Relaxed structures: P63/mmc Ta3AlC2(0001) on P-3m1 PtSe2(0001)

4 cells of Ta3AlC2(0001) on 3 of PtSe2(0001), with [2-1-10] along [1-100]; the film is strained by +4.8% and +4.8% in the plane and −4.6% along its normal. The learned potential PET-MAD placed the film on the substrate, for up to three pairs of terminations. DFT then relaxed up to 6 Å on each side of the interface, with the rest of the substrate held and the rest of the film rigid, and the same atoms of each slab alone.

The interface (8 Al, 16 C, 9 Pt, 18 Se and 24 Ta atoms), relaxed in r2SCAN+rVV10:
75
Lattice="0 6.461 0 -5.5954 -3.2305 0 0 0 44.8" pbc="T T F"
Se -5.59 1.076 6.716
Se -1.86 1.076 6.716
Se -3.725 4.306 6.716
Pt -3.725 -0.001 8.021
Pt -5.59 3.23 8.021
Pt -1.86 3.23 8.021
Se -5.593 -1.078 9.307
Se -3.728 2.153 9.307
Se -1.863 5.383 9.307
Se -3.73 -2.154 12.007
Se -1.865 1.077 12.007
Se 0 4.307 12.007
Pt -3.73 0 13.309
Pt 0 0 13.309
Pt -1.865 3.231 13.309
Se -1.865 -1.077 14.612
Se -3.73 2.154 14.612
Se 0 2.154 14.612
Se -3.804 -2.181 17.078
Se -5.53 1.018 17.078
Se -1.84 1.151 17.079
Pt -3.696 -0.022 18.309
Pt -1.865 3.263 18.307
Pt -0.022 6.435 18.313
Se -1.864 5.38 19.604
Se -3.73 2.152 20.086
Se -0.014 2.15 20.095
Ta -4.676 0.514 22.068
Ta -1.859 2.134 22.082
Ta -4.66 3.767 22.077
Ta -1.866 5.372 22.119
C -3.724 -1.091 23.19
C -0.938 0.529 23.187
C -3.73 2.146 23.221
C -0.926 3.766 23.188
Ta -5.591 -1.083 24.503
Ta -2.801 0.526 24.495
Ta -5.594 2.15 24.494
Ta -2.788 3.762 24.5
C -4.664 0.528 25.781
C -1.86 2.144 25.78
C -4.658 3.765 25.78
C -1.862 5.376 25.798
Ta -3.725 -1.079 26.944
Ta -0.928 0.536 26.944
Ta -3.725 2.152 26.944
Ta -0.928 3.767 26.944
Al -5.586 -1.079 29.093
Al -2.788 0.536 29.093
Al -5.586 2.151 29.093
Al -2.788 3.766 29.093
Ta -3.724 -1.078 31.246
Ta -0.926 0.537 31.246
Ta -3.724 2.152 31.246
Ta -0.926 3.768 31.246
C -4.656 0.536 32.39
C -1.859 2.151 32.39
C -4.656 3.766 32.39
C -1.859 5.381 32.39
Ta -5.589 -1.079 33.662
Ta -2.791 0.536 33.662
Ta -5.589 2.152 33.662
Ta -2.791 3.767 33.662
C -3.725 -1.078 34.942
C -0.927 0.537 34.942
C -3.725 2.152 34.942
C -0.927 3.767 34.942
Ta -4.659 0.538 36.099
Ta -1.861 2.153 36.099
Ta -4.659 3.768 36.099
Ta -1.861 5.383 36.099
Al -5.582 -1.082 38.221
Al -2.785 0.533 38.221
Al -5.582 2.149 38.221
Al -2.785 3.764 38.221

The strained slab of P63/mmc Ta3AlC2(0001) alone (8 Al, 16 C and 24 Ta atoms), relaxed in r2SCAN+rVV10:
48
Lattice="0 6.461 0 -5.5954 -3.2305 0 0 0 30.24" pbc="T T F"
Ta -4.66 0.537 7.1
Ta -1.862 2.152 7.1
Ta -4.66 3.767 7.1
Ta -1.862 5.382 7.1
C -3.728 -1.081 8.154
C -0.93 0.535 8.154
C -3.728 2.15 8.154
C -0.93 3.765 8.155
Ta -5.592 -1.079 9.483
Ta -2.795 0.536 9.483
Ta -5.592 2.152 9.483
Ta -2.795 3.767 9.483
C -4.662 0.533 10.763
C -1.864 2.148 10.763
C -4.662 3.764 10.763
C -1.864 5.379 10.763
Ta -3.733 -1.087 11.895
Ta -0.935 0.528 11.895
Ta -3.733 2.143 11.895
Ta -0.935 3.758 11.895
Al -5.593 -1.088 14.044
Al -2.795 0.527 14.044
Al -5.593 2.143 14.044
Al -2.795 3.758 14.044
Ta -3.731 -1.087 16.198
Ta -0.933 0.529 16.198
Ta -3.731 2.144 16.198
Ta -0.933 3.759 16.198
C -4.664 0.527 17.341
C -1.866 2.142 17.341
C -4.664 3.758 17.341
C -1.866 5.373 17.341
Ta -2.798 0.528 18.613
Ta 0 2.143 18.613
Ta -2.798 3.758 18.613
Ta 0 5.374 18.613
C -3.732 -1.087 19.893
C -0.935 0.528 19.893
C -3.732 2.144 19.893
C -0.935 3.759 19.893
Ta -4.666 0.529 21.05
Ta -1.868 2.144 21.05
Ta -4.666 3.76 21.05
Ta -1.868 5.375 21.05
Al -5.59 -1.09 23.173
Al -2.792 0.525 23.173
Al -5.59 2.14 23.173
Al -2.792 3.755 23.173

The interface (8 Al, 16 C, 9 Pt, 18 Se and 24 Ta atoms), relaxed in r2SCAN+rVV10:
75
Lattice="0 6.461 0 -5.5954 -3.2305 0 0 0 44.8" pbc="T T F"
Se -5.59 1.076 6.752
Se -1.86 1.076 6.752
Se -3.725 4.306 6.752
Pt -3.725 -0.001 8.057
Pt -5.59 3.23 8.057
Pt -1.86 3.23 8.057
Se -5.593 -1.078 9.343
Se -3.728 2.153 9.343
Se -1.863 5.383 9.343
Se -3.73 -2.154 12.043
Se -1.865 1.077 12.043
Se 0 4.307 12.043
Pt -3.73 0 13.346
Pt 0 0 13.346
Pt -1.865 3.231 13.346
Se -1.865 -1.077 14.649
Se -3.73 2.154 14.649
Se 0 2.154 14.649
Se -3.709 -2.036 17.12
Se -1.789 0.985 17.119
Se -0.122 4.272 17.118
Pt -3.686 0.036 18.303
Pt -5.595 3.165 18.293
Pt -1.931 3.25 18.285
Se -3.735 2.156 19.698
Se -5.593 -1.071 20.063
Se -1.863 -1.074 20.816
Al -3.978 -1.088 22.047
Al -0.812 0.762 22.047
Al -0.793 3.559 22.045
Al -3.729 2.151 22.133
Ta -1.86 -1.072 24.149
Ta -4.658 -2.688 24.175
Ta -4.657 0.543 24.175
Ta -1.859 2.162 24.173
C -2.787 0.509 25.345
C -2.79 3.781 25.345
C -0.027 5.374 25.345
C -0.004 2.142 25.368
Ta -3.732 -1.09 26.636
Ta -0.938 0.524 26.635
Ta -3.734 2.144 26.618
Ta -0.939 3.76 26.635
C -4.669 0.525 27.922
C -1.871 2.14 27.922
C -4.669 3.755 27.922
C -1.871 5.371 27.922
Ta -2.803 0.525 29.069
Ta -0.006 2.141 29.069
Ta -2.803 3.756 29.069
Ta -0.006 5.371 29.069
Al -3.734 -1.09 31.216
Al -0.936 0.525 31.216
Al -3.734 2.14 31.216
Al -0.936 3.755 31.216
Ta -2.803 0.523 33.369
Ta -0.005 2.138 33.369
Ta -2.803 3.753 33.369
Ta -0.005 5.369 33.369
C -4.664 0.523 34.496
C -1.866 2.139 34.496
C -4.664 3.754 34.496
C -1.866 5.369 34.496
Ta -3.73 -1.091 35.78
Ta -0.932 0.524 35.78
Ta -3.73 2.14 35.78
Ta -0.932 3.755 35.78
C -2.8 0.523 37.056
C -0.002 2.138 37.056
C -2.8 3.753 37.056
C -0.002 5.369 37.056
Ta -4.668 0.522 38.196
Ta -1.87 2.137 38.196
Ta -4.668 3.753 38.196
Ta -1.87 5.368 38.196

The strained slab of P63/mmc Ta3AlC2(0001) alone (8 Al, 16 C and 24 Ta atoms), relaxed in r2SCAN+rVV10:
48
Lattice="0 6.461 0 -5.5954 -3.2305 0 0 0 30.24" pbc="T T F"
Al -3.728 -1.078 6.988
Al -0.935 0.536 6.988
Al -3.733 2.16 6.987
Al -0.939 3.776 6.987
Ta -4.668 -2.692 9.14
Ta -1.87 -1.077 9.141
Ta -4.668 0.538 9.138
Ta -1.87 2.154 9.139
C -2.805 0.535 10.314
C -0.007 2.151 10.314
C -2.805 3.765 10.314
C -0.006 5.38 10.314
Ta -3.737 -1.08 11.606
Ta -0.939 0.535 11.606
Ta -3.737 2.15 11.605
Ta -0.939 3.765 11.605
C -4.67 -2.696 12.893
C -1.872 -1.081 12.893
C -4.67 0.534 12.893
C -1.872 2.149 12.893
Ta -2.805 0.535 14.04
Ta -0.007 2.15 14.04
Ta -2.805 3.765 14.04
Ta -0.007 5.38 14.04
Al -3.736 -1.081 16.188
Al -0.938 0.534 16.188
Al -3.736 2.149 16.188
Al -0.938 3.765 16.188
Ta -2.804 0.532 18.34
Ta -0.006 2.148 18.34
Ta -2.804 3.763 18.34
Ta -0.006 5.378 18.34
C -4.665 0.533 19.468
C -1.868 2.148 19.468
C -4.665 3.763 19.468
C -1.868 5.378 19.468
Ta -3.732 -1.082 20.752
Ta -0.934 0.534 20.752
Ta -3.732 2.149 20.752
Ta -0.934 3.764 20.752
C -2.801 0.532 22.028
C -0.003 2.147 22.028
C -2.801 3.763 22.028
C -0.003 5.378 22.028
Ta -4.669 0.531 23.167
Ta -1.871 2.147 23.167
Ta -4.669 3.762 23.167
Ta -1.871 5.377 23.167
